Relaxed surfaces of Sc5Ir2O12 (C2/m)

Miller indices refer to the conventional cell with roughly a = 11.7 Å, b = 5.7 Å, c = 6.7 Å, beta = 107.0°. A slab's termination, or an adsorbate's site, needn't be the most stable one. Unless it was free, the lattice is the bulk crystal's, which may come from another functional.

A (11-2) slab with NH3 added as an adsorbate (H3Ir8NO48Sc20), relaxed in r2SCAN with the first 54 atoms held:
80
Lattice="6.5004 0 0 -0.0663 11.2499 0 0 0 26.2108" pbc="T T F"
O 3.618 6.129 6.107
O 0.899 5.482 6.739
O 1.746 2.991 6.772
O 4.342 3.455 6.808
Ir 2.689 4.595 6.79
O 0.743 9.43 6.837
O 4.248 11.088 6.934
Sc 6.291 11.18 7.409
Sc 0.343 7.333 7.52
Sc 2.677 9.782 7.54
Sc 3.593 1.656 7.623
Sc 6.241 3.79 7.637
O 4.787 8.194 7.75
Ir 3.767 6.516 8.018
O 2.179 7.695 8.145
O 1.926 0.268 8.173
O 5.632 1.782 8.263
O 5.469 5.558 8.326
O 2.733 4.947 8.632
O 5.976 10.269 9.141
O 3.206 2.174 9.622
O 3.22 9.655 9.563
O 0.259 3.78 9.721
O 0.111 7.536 9.672
Ir 4.979 8.702 9.674
O 3.993 7.017 9.957
Sc 2.593 0.178 10.323
Sc 5.203 2.364 10.346
Sc 2.304 4.013 10.413
Sc 5.882 5.588 10.443
Sc 1.992 7.794 10.509
O 0.587 0.952 10.765
Ir 6.018 10.505 11.049
O 4.481 0.433 11.091
O 4.34 4.191 11.066
O 1.392 5.798 11.169
O 1.259 9.562 11.231
O 5.001 8.951 11.603
O 1.868 3.001 12.108
O 5.609 2.39 12.481
O 5.477 6.154 12.542
O 2.454 0.269 12.621
O 2.529 7.762 12.646
Ir 0.85 1.448 12.663
O 6.282 11.001 12.947
Sc 4.877 4.159 13.202
Sc 0.986 6.365 13.268
Sc 4.564 7.94 13.299
Sc 4.341 0.525 13.389
Sc 1.665 9.589 13.366
O 2.876 4.935 13.754
Ir 1.89 3.251 14.038
O 0.258 4.417 14.039
O 0.109 8.173 13.99
O 3.664 9.787 14.076
O 3.65 2.301 14.15
O 0.894 1.684 14.572
O 4.113 7.031 15.084
O 1.371 6.388 15.405
O 1.25 10.158 15.443
O 5.023 0.433 15.523
O 4.691 4.266 15.579
Ir 3.105 5.459 15.692
O 2.085 3.767 15.951
Sc 0.58 8.172 16.058
Sc 3.309 10.253 16.075
Sc 4.203 2.158 16.169
Sc 0.027 4.639 16.189
Sc 0.594 0.757 16.289
O 2.643 0.836 16.793
O 5.116 8.962 16.836
O 6.128 2.499 16.897
O 5.954 6.441 17.049
Ir 4.144 7.319 17.014
O 2.485 8.494 16.97
O 3.187 5.734 17.604
N 4.217 7.723 19.052
H 3.471 8.39 19.237
H 5.119 8.125 19.277
H 4.065 6.87 19.579

A (11-2) slab with NH3 added as an adsorbate (H3Ir8NO48Sc20, net moment 0.1 μB), relaxed in r2SCAN with the first 54 atoms held:
80
Lattice="6.5004 0 0 -0.0663 11.2499 0 0 0 26.2108" pbc="T T F"
O 3.618 6.129 6.107
O 0.899 5.482 6.739
O 1.746 2.991 6.772
O 4.342 3.455 6.808
Ir 2.689 4.595 6.79
O 0.743 9.43 6.837
O 4.248 11.088 6.934
Sc 6.291 11.18 7.409
Sc 0.343 7.333 7.52
Sc 2.677 9.782 7.54
Sc 3.593 1.656 7.623
Sc 6.241 3.79 7.637
O 4.787 8.194 7.75
Ir 3.767 6.516 8.018
O 2.179 7.695 8.145
O 1.926 0.268 8.173
O 5.632 1.782 8.263
O 5.469 5.558 8.326
O 2.733 4.947 8.632
O 5.976 10.269 9.141
O 3.206 2.174 9.622
O 3.22 9.655 9.563
O 0.259 3.78 9.721
O 0.111 7.536 9.672
Ir 4.979 8.702 9.674
O 3.993 7.017 9.957
Sc 2.593 0.178 10.323
Sc 5.203 2.364 10.346
Sc 2.304 4.013 10.413
Sc 5.882 5.588 10.443
Sc 1.992 7.794 10.509
O 0.587 0.952 10.765
Ir 6.018 10.505 11.049
O 4.481 0.433 11.091
O 4.34 4.191 11.066
O 1.392 5.798 11.169
O 1.259 9.562 11.231
O 5.001 8.951 11.603
O 1.868 3.001 12.108
O 5.609 2.39 12.481
O 5.477 6.154 12.542
O 2.454 0.269 12.621
O 2.529 7.762 12.646
Ir 0.85 1.448 12.663
O 6.282 11.001 12.947
Sc 4.877 4.159 13.202
Sc 0.986 6.365 13.268
Sc 4.564 7.94 13.299
Sc 4.341 0.525 13.389
Sc 1.665 9.589 13.366
O 2.876 4.935 13.754
Ir 1.89 3.251 14.038
O 0.258 4.417 14.039
O 0.109 8.173 13.99
O 3.676 2.352 14.126
O 3.646 9.776 14.114
O 0.862 1.683 14.586
O 4.172 7.131 15.362
O 1.187 10.211 15.425
O 4.922 0.519 15.479
O 1.399 6.37 15.48
O 4.704 4.372 15.616
Ir 3.145 5.519 15.684
O 2.173 3.736 15.962
Sc 0.785 8.249 16.024
Sc 4.059 2.253 16.138
Sc 3.253 10.486 16.098
Sc 0.128 4.273 16.212
Sc 0.457 0.715 16.256
O 2.516 0.978 16.759
O 6.04 2.487 16.889
O 2.55 8.669 16.953
Ir 4.346 7.972 17.108
O 3.538 6.187 17.443
O 4.794 9.74 17.402
O 6.1 7.46 17.451
N 0.722 5.068 18.274
H 1.696 5.376 18.282
H 0.167 5.903 18.467
H 0.595 4.393 19.018
